Relaxed surfaces of Li2PbCl6 (P-31m)

Miller indices refer to the conventional cell with roughly a = 6.4 Å, c = 5.8 Å. A slab's termination, or an adsorbate's site, needn't be the most stable one. Unless it was free, the lattice is the bulk crystal's, which may come from another functional.

A (11-22) slab (30 Cl, 10 Li and 5 Pb atoms), relaxed in r2SCAN+rVV10 with the first 15 atoms held:
45
Lattice="8.5191 0 0 0 10.8864 0 0 0 23.6562" pbc="T T F"
Cl 8.335 1.836 10.057
Cl 8.308 5.443 10.082
Cl 8.335 9.051 10.057
Cl 2.53 0 11.453
Cl 2.502 3.607 11.478
Cl 2.502 7.279 11.478
Pb 0 0 11.828
Li 4.26 1.814 11.828
Li 4.26 9.072 11.828
Cl 5.989 0 12.203
Cl 6.017 3.607 12.178
Cl 6.017 7.279 12.178
Cl 0.184 1.836 13.599
Cl 0.211 5.443 13.574
Cl 0.184 9.051 13.599
Cl 7.579 0 6.402
Cl 7.544 2.297 6.502
Cl 7.544 8.589 6.502
Cl 2.144 0 7.56
Pb 4.836 0 7.674
Cl 2.208 3.752 7.829
Cl 2.208 7.134 7.829
Li 0.862 1.876 7.943
Li 0.862 9.01 7.943
Cl 4.95 5.443 9.236
Cl 4.857 1.928 9.453
Cl 4.857 8.958 9.453
Pb 2.37 5.443 9.686
Li 6.528 3.645 9.823
Li 6.528 7.242 9.823
Li 1.991 3.645 13.833
Li 1.991 7.242 13.833
Pb 6.149 5.443 13.97
Cl 3.663 1.928 14.203
Cl 3.663 8.958 14.203
Cl 3.569 5.443 14.42
Li 7.658 1.876 15.714
Li 7.658 9.01 15.714
Cl 6.311 3.752 15.827
Cl 6.311 7.134 15.827
Pb 3.683 0 15.982
Cl 6.375 0 16.096
Cl 0.975 2.297 17.154
Cl 0.975 8.589 17.154
Cl 0.94 0 17.254

A (10-11) slab (18 Cl, 6 Li and 3 Pb atoms), relaxed in r2SCAN+rVV10 with the first 9 atoms held:
27
Lattice="6.2853 0 0 3.1426 7.9182 0 0 0 26.9599" pbc="T T F"
Cl 8.368 7.695 11.844
Cl 4.165 3.137 12.496
Li 3.143 0.841 12.821
Cl 5.225 6.477 13.13
Pb 6.285 4.176 13.48
Cl 1.06 1.875 13.83
Li 3.143 7.512 14.139
Cl 2.12 5.215 14.464
Cl 4.203 0.657 15.116
Cl 1.119 0.189 7.215
Cl 7.355 6.706 8.518
Cl 5.261 2.321 9.092
Pb 6.222 0.009 9.321
Cl 4.187 5.615 9.806
Li 3.348 3.271 10.229
Cl 2.127 0.99 10.557
Li 6.267 6.559 10.614
Cl 7.278 4.368 11.187
Cl 5.292 3.985 15.773
Li 6.304 1.793 16.346
Cl 4.158 7.363 16.403
Li 2.937 5.081 16.73
Cl 2.098 2.738 17.154
Pb 3.206 0.426 17.639
Cl 7.309 6.032 17.868
Cl 5.216 1.647 18.442
Cl 2.024 0.246 19.745

A (21-30) slab (30 Cl, 10 Li and 5 Pb atoms), relaxed in r2SCAN+rVV10 with the first 15 atoms held:
45
Lattice="5.7506 0 0 0 16.6293 0 0 0 24.0371" pbc="T T F"
Cl 1.431 2.79 10.631
Li 2.875 8.315 10.647
Cl 4.32 13.881 10.655
Li 2.875 4.751 11.333
Cl 4.32 10.276 11.349
Cl 1.431 15.814 11.325
Pb 0 1.188 12.019
Cl 4.32 6.726 11.994
Cl 1.431 12.279 12.043
Cl 4.32 3.191 12.712
Cl 1.431 8.729 12.688
Li 2.875 14.254 12.704
Cl 1.431 5.124 13.382
Li 2.875 10.69 13.39
Cl 4.32 16.215 13.406
Cl 2.369 1.022 6.959
Cl 1.493 3.371 7.036
Cl 3.28 15.697 6.994
Cl 4.436 11.719 7.791
Li 3.196 9.874 7.945
Pb 0.19 5.803 7.962
Cl 3.991 7.816 8.311
Cl 1.429 13.447 8.57
Li 2.981 2.472 8.777
Cl 1.294 9.779 9.232
Cl 4.266 4.318 9.315
Li 2.88 15.272 9.365
Cl 4.413 0.733 9.871
Pb 0.022 11.915 9.967
Cl 1.456 6.334 10.164
Cl 4.294 12.671 13.873
Pb 5.729 7.09 14.07
Cl 1.338 1.642 14.166
Li 2.871 3.733 14.672
Cl 1.485 14.687 14.722
Cl 4.457 9.226 14.805
Li 2.77 16.533 15.26
Cl 4.321 5.558 15.468
Cl 1.759 11.189 15.727
Li 2.554 9.131 16.092
Pb 5.561 13.202 16.075
Cl 1.315 7.286 16.246
Cl 2.47 3.308 17.043
Cl 4.257 15.633 17.001
Cl 3.381 1.354 17.078

A (20-21) slab (30 Cl, 10 Li and 5 Pb atoms), relaxed in r2SCAN+rVV10 with the first 23 atoms held:
45
Lattice="6.2853 0 0 3.1426 12.7243 0 0 0 28.8029" pbc="T T F"
Li 3.143 8.573 11.531
Cl 5.225 0.508 11.753
Pb 6.285 5.198 11.941
Cl 7.345 9.888 12.13
Li 3.143 1.823 12.351
Cl 2.12 6.491 12.554
Cl 1.06 3.119 12.989
Cl 5.225 12.474 13.354
Cl 4.165 9.103 13.789
Li 6.285 1.047 13.991
Cl 5.225 5.706 14.213
Pb 6.285 10.396 14.401
Cl 4.203 2.361 14.59
Li 3.143 7.021 14.811
Cl 8.405 11.689 15.014
Cl 7.345 8.317 15.449
Cl 2.083 4.948 15.814
Cl 1.023 1.576 16.249
Li 6.285 6.244 16.451
Cl 5.225 10.904 16.673
Pb 3.143 2.869 16.861
Cl 4.203 7.559 17.05
Li 3.143 12.219 17.271
Cl 4.143 12.282 7.221
Cl 5.091 2.092 8.431
Cl 7.272 11.239 8.872
Pb 9.249 12.682 9.301
Li 3.077 3.181 9.402
Cl 7.349 4.655 9.699
Cl 2.069 1.148 10.196
Cl 4.105 10.567 10.394
Cl 5.238 7.21 10.839
Li 6.162 11.678 10.918
Cl 4.134 3.878 11.406
Cl 5.294 4.189 17.396
Li 6.409 9.113 17.885
Cl 4.19 0.857 17.964
Cl 8.466 10.224 18.409
Cl 7.359 6.919 18.607
Cl 2.079 3.412 19.104
Li 6.351 4.886 19.401
Pb 3.321 8.109 19.502
Cl 5.298 9.552 19.931
Cl 4.337 5.975 20.372
Cl 2.142 8.51 21.582

A (10-11) slab (30 Cl, 10 Li and 5 Pb atoms), relaxed in r2SCAN+rVV10 with the first 17 atoms held:
45
Lattice="6.2853 0 0 3.1426 7.9182 0 0 0 34.8662" pbc="T T F"
Cl 1.06 1.875 13.83
Li 3.143 7.512 14.139
Cl 2.12 5.215 14.464
Cl 4.203 0.657 15.116
Cl 5.225 3.953 15.797
Cl 4.165 7.314 16.45
Li 3.143 5.017 16.774
Cl 2.083 2.736 17.083
Pb 3.143 0.435 17.433
Cl 7.345 6.052 17.783
Li 6.285 3.77 18.092
Cl 5.262 1.474 18.417
Cl 4.203 4.834 19.069
Cl 2.083 0.212 19.75
Cl 7.308 3.572 20.403
Li 6.285 1.275 20.727
Cl 8.368 6.912 21.037
Cl 1.119 0.237 7.161
Cl 7.345 6.73 8.46
Cl 5.251 2.355 9.065
Pb 6.214 0.037 9.258
Cl 4.177 5.644 9.761
Li 3.336 3.286 10.214
Cl 2.114 1.013 10.521
Li 6.266 6.59 10.578
Cl 7.269 4.375 11.18
Cl 8.324 7.725 11.745
Cl 4.14 3.178 12.528
Li 3.179 0.934 12.821
Cl 5.247 6.499 13.085
Pb 6.3 4.16 13.489
Pb 3.128 4.627 21.377
Cl 4.181 2.288 21.781
Li 6.249 7.853 22.046
Cl 5.288 5.609 22.338
Cl 1.104 1.062 23.122
Cl 2.159 4.413 23.686
Li 3.162 2.197 24.288
Cl 7.314 7.775 24.346
Li 6.092 5.501 24.652
Cl 5.251 3.144 25.105
Pb 6.357 0.832 25.608
Cl 4.177 6.432 25.802
Cl 2.082 2.057 26.406
Cl 5.166 0.632 27.705
